Relaxed crystal structures

NpHS (P-6m2), relaxed in r2SCAN:
{"group": "P-6m2", "cell": {"a": 3.871, "c": 3.837}, "sites": [["Np", "1a", 0, 0, 0], ["H", "1c", "1/3", "2/3", 0], ["S", "1f", "2/3", "1/3", 0.5]]}

KHS (R3m), relaxed in r2SCAN:
{"group": "R3m", "cell": {"a": 4.953, "c": 9.796}, "sites": [["K", "3a", 0, 0, 0], ["S", "3a", 0, 0, 0.4971], ["H", "3a", 0, 0, 0.6344]]}

BaH2S2 (R-3m), relaxed in r2SCAN:
{"group": "R-3m", "cell": {"a": 5.493, "c": 12.627}, "sites": [["Ba", "3a", 0, 0, 0], ["S", "6c", 0, 0, 0.2566], ["H", "6c", 0, 0, 0.3629]]}

Ba2H2S (P-3m1), relaxed in r2SCAN:
{"group": "P-3m1", "cell": {"a": 4.514, "c": 7.348}, "sites": [["Ba", "2d", "1/3", "2/3", 0.2511], ["H", "2d", "1/3", "2/3", 0.6211], ["S", "1a", 0, 0, 0]]}

H2S (Fmm2), relaxed in HSE06:
{"group": "Fmm2", "cell": {"a": 5.613, "b": 6.255, "c": 7.279}, "sites": [["S", "4a", 0, 0, 0], ["H", "8c", 0, 0.1554, 0.1268]]}

AlHS2 (Cc), relaxed in r2SCAN:
{"group": "Cc", "cell": {"a": 7.652, "b": 7.994, "c": 6.483, "beta": 128.51}, "sites": [["Al", "4a", 0.0115, 0.1359, 0], ["S", "4a", 0.8882, 0.1098, 0.2519], ["S", "4a", 0.3783, 0.1313, 0.2693], ["H", "4a", 0.6748, 0.0558, 0.0624]]}

BeH2S2 (Fdd2), relaxed in r2SCAN:
{"group": "Fdd2", "cell": {"a": 7.729, "b": 7.641, "c": 9.605}, "sites": [["Be", "8a", 0, 0, 0], ["S", "16b", 0.2207, 0.0193, 0.1289], ["H", "16b", 0.3371, 0.0593, 0.0289]]}

BHS2 (Cc), relaxed in r2SCAN:
{"group": "Cc", "cell": {"a": 7.262, "b": 7.43, "c": 5.595, "beta": 132.41}, "sites": [["B", "4a", 0.006, 0.1336, 0], ["S", "4a", 0.9188, 0.0977, 0.2663], ["S", "4a", 0.3538, 0.1535, 0.2573], ["H", "4a", 0.6697, 0.0642, 0.0331]]}
